Relaxed structures: R-3c Al6Ge5(10-11) on P63mc GaN(11-20)

1 cell of Al6Ge5(10-11) on 2 of GaN(11-20), with [1-10-1] along [1-101]; the film is strained by +1.8% and −3.5% in the plane and +0.6% along its normal. The learned potential PET-MAD placed the film on the substrate, for up to three pairs of terminations. DFT then relaxed up to 6 Å on each side of the interface, with the rest of the substrate held and the rest of the film rigid, and the same atoms of each slab alone.

The interface (36 Al, 48 Ga, 30 Ge and 48 N atoms), relaxed in r2SCAN+rVV10:
162
Lattice="5.1828 5.512 0 -5.1828 5.512 0 0 0 56" pbc="T T F"
N 0.658 4.575 7.484
N -1.933 6.446 7.484
N 3.25 6.446 7.484
N 0.658 10.087 7.484
Ga -0.126 0.725 7.712
Ga -2.718 4.783 7.71
Ga 2.465 4.783 7.71
Ga -0.126 6.237 7.712
Ga -0.001 3.653 9.032
Ga -2.591 7.369 9.033
Ga 2.592 7.369 9.033
Ga -0.002 9.165 9.032
N 0.642 1.835 9.071
N -1.95 3.675 9.071
N 3.233 3.675 9.071
N 0.642 7.347 9.071
Ga -0.005 0.911 10.688
Ga -2.597 4.6 10.688
N 0.632 4.583 10.66
Ga 2.586 4.6 10.688
N -1.96 6.439 10.66
Ga -0.005 6.424 10.688
N 3.223 6.439 10.66
N 0.632 10.095 10.66
N 0.639 1.837 12.255
N -1.953 3.675 12.255
Ga 0 3.675 12.255
N 3.23 3.675 12.255
Ga -2.592 7.349 12.255
N 0.639 7.349 12.255
Ga 2.591 7.349 12.255
Ga 0 9.187 12.255
Ga 0 0.919 13.846
Ga -2.592 4.593 13.846
N 0.639 4.593 13.846
Ga 2.591 4.593 13.846
N -1.953 6.431 13.846
Ga 0 6.431 13.846
N 3.23 6.431 13.846
N 0.639 10.105 13.846
N 0.639 1.837 15.437
N -1.953 3.675 15.437
Ga 0 3.675 15.437
N 3.23 3.675 15.437
Ga -2.592 7.349 15.437
N 0.639 7.349 15.437
Ga 2.591 7.349 15.437
Ga 0 9.187 15.437
Ga 0 0.919 17.029
Ga -2.592 4.593 17.029
N 0.639 4.593 17.029
Ga 2.591 4.593 17.029
N -1.953 6.431 17.029
Ga 0 6.431 17.029
N 3.23 6.431 17.029
N 0.639 10.105 17.029
N 0.639 1.837 18.62
N -1.953 3.675 18.62
Ga 0 3.675 18.62
N 3.23 3.675 18.62
Ga -2.592 7.349 18.62
N 0.639 7.349 18.62
Ga 2.591 7.349 18.62
Ga 0 9.187 18.62
Ga -0.005 0.918 20.201
Ga -2.593 4.59 20.202
N 0.638 4.595 20.213
Ga 2.588 4.598 20.204
N -1.953 6.428 20.199
Ga -0.001 6.427 20.206
N 3.228 6.431 20.225
N 0.639 10.105 20.2
N 0.633 1.849 21.785
N -1.945 3.656 21.78
Ga 0 3.682 21.803
N 3.219 3.683 21.795
N 0.645 7.337 21.801
Ga 2.592 7.341 21.829
Ga -2.597 7.357 21.778
Ga -0.013 9.169 21.77
Ga -0.014 0.91 23.347
Ga -2.588 4.585 23.34
N -1.925 6.404 23.31
N 0.648 10.123 23.303
N 0.628 4.571 23.439
Ga 2.577 4.588 23.401
Ga 0.014 6.432 23.396
N 3.211 6.438 23.473
N 0.704 1.737 24.946
N 3.253 3.615 24.924
Ga 0.038 9.331 24.947
Ga -0.002 3.546 25
N -1.982 3.687 24.957
Ga -2.499 7.216 24.979
N 0.622 7.461 24.979
Ga 2.573 7.367 25.129
Ge 0.425 0.459 26.44
Al -2.206 4.8 26.454
Al -0.208 6.795 26.502
Al 2.88 4.263 26.614
Ge 0.46 4.564 27.17
Ge 3.352 6.525 27.466
Ge -1.431 8.067 28.177
Al -3.378 6.633 28.473
Ge -2.957 4.112 28.846
Al 2.229 4.378 29.239
Al -0.547 4.423 29.387
Al 0.24 8.455 29.876
Al -1.807 2.031 29.979
Ge 0.768 2.438 30.376
Ge 0.576 6.173 30.739
Al -3.504 5.572 30.993
Ge -0.51 10.005 31.612
Al 2.505 5.62 32.161
Ge -1.431 6.113 32.328
Ge -2.064 2.548 32.684
Al 0.561 2.329 32.882
Al -1.403 8.352 33.363
Al 1.135 9.39 33.536
Al -0.832 4.399 34.011
Ge 1.795 4.175 34.209
Ge -4.007 6.125 34.556
Al 2.417 6.611 34.742
Ge 0.215 7.748 35.345
Al -1.991 6.619 35.945
Ge 4.434 6.116 36.121
Ge -1.385 4.175 36.477
Al 1.231 4.412 36.674
Al -0.731 9.386 37.148
Al 1.813 8.365 37.329
Al -0.152 2.318 37.801
Ge -2.719 8.066 37.996
Ge 1.843 6.124 38.351
Al -2.108 5.623 38.526
Ge 0.87 10.007 39.137
Al 3.849 5.62 39.741
Ge -0.087 6.113 39.909
Ge -0.72 2.549 40.265
Al 1.905 2.329 40.463
Al -0.059 8.352 40.944
Al -2.704 3.878 41.117
Al 0.512 4.399 41.592
Ge 3.139 4.175 41.789
Ge -2.663 6.125 42.137
Al 3.761 6.611 42.323
Ge 1.559 7.748 42.926
Al -0.621 6.583 43.447
Ge 0.598 0.648 43.808
Ge -0.087 4.04 43.957
Al 2.717 4.384 44.214
Al 0.625 9.359 44.788
Al -2.113 2.785 45.036
Al 1.294 2.569 45.508
Ge -1.289 7.966 45.572
Al -1.163 5.424 45.807
Ge 3.096 6.01 46.031
Al 0.302 0.428 46.685
Ge 1.089 4.915 46.995
Ge -3.052 4.205 47.086
Al -2.224 7.102 47.821
Ge 0.667 2.631 48.118
Al -0.935 4.881 48.519

The strained slab of R-3c Al6Ge5(10-11) alone (36 Al and 30 Ge atoms), relaxed in r2SCAN+rVV10:
66
Lattice="5.1828 5.512 0 -5.1828 5.512 0 0 0 35.84" pbc="T T F"
Ge -0.327 0.898 6.946
Al 3.129 4.322 6.892
Ge 0.634 3.625 7.259
Al -1.495 5.055 7.279
Ge -1.226 7.645 7.894
Al 0.836 6.152 8.261
Al -3.566 6.544 8.638
Ge 3.241 6.179 8.804
Ge -2.786 4.088 9.283
Al -0.22 4.186 9.668
Al 2.928 3.756 9.803
Al 0.342 8.306 9.972
Al -1.607 2.209 10.685
Ge 1.077 2.379 10.848
Ge 0.52 6.093 11.126
Al -3.455 5.478 11.313
Ge -0.532 9.881 11.882
Al 2.489 5.542 12.556
Ge -1.446 6.034 12.723
Ge -2.079 2.47 13.079
Al 0.546 2.251 13.277
Al -1.418 8.274 13.758
Al 1.12 9.312 13.931
Al -0.848 4.321 14.406
Ge 1.78 4.097 14.604
Ge -4.022 6.046 14.951
Al 2.402 6.533 15.137
Ge 0.2 7.669 15.74
Al -2.007 6.54 16.34
Ge 4.419 6.037 16.516
Ge -1.4 4.097 16.872
Al 1.216 4.334 17.069
Al -0.746 9.308 17.543
Al 1.798 8.287 17.724
Al -0.167 2.24 18.196
Ge -2.734 7.988 18.391
Ge 1.828 6.045 18.746
Al -2.123 5.545 18.921
Ge 0.855 9.929 19.532
Al 3.833 5.542 20.136
Ge -0.102 6.034 20.304
Ge -0.735 2.47 20.66
Al 1.89 2.251 20.858
Al -0.075 8.274 21.339
Al -2.719 3.8 21.512
Al 0.496 4.321 21.987
Ge 3.124 4.097 22.184
Ge -2.678 6.046 22.532
Al 3.746 6.533 22.718
Ge 1.544 7.669 23.321
Al -0.637 6.505 23.841
Ge -4.6 6.082 24.203
Ge -0.102 3.962 24.352
Al 2.701 4.306 24.609
Al 0.61 9.281 25.183
Al -2.129 2.707 25.431
Al 1.279 2.491 25.903
Ge -1.305 7.888 25.967
Al -1.178 5.346 26.202
Ge 3.081 5.932 26.426
Al 0.287 0.35 27.081
Ge 1.074 4.837 27.39
Ge -3.067 4.127 27.481
Al -2.239 7.024 28.216
Ge 0.652 2.553 28.513
Al -0.95 4.803 28.914
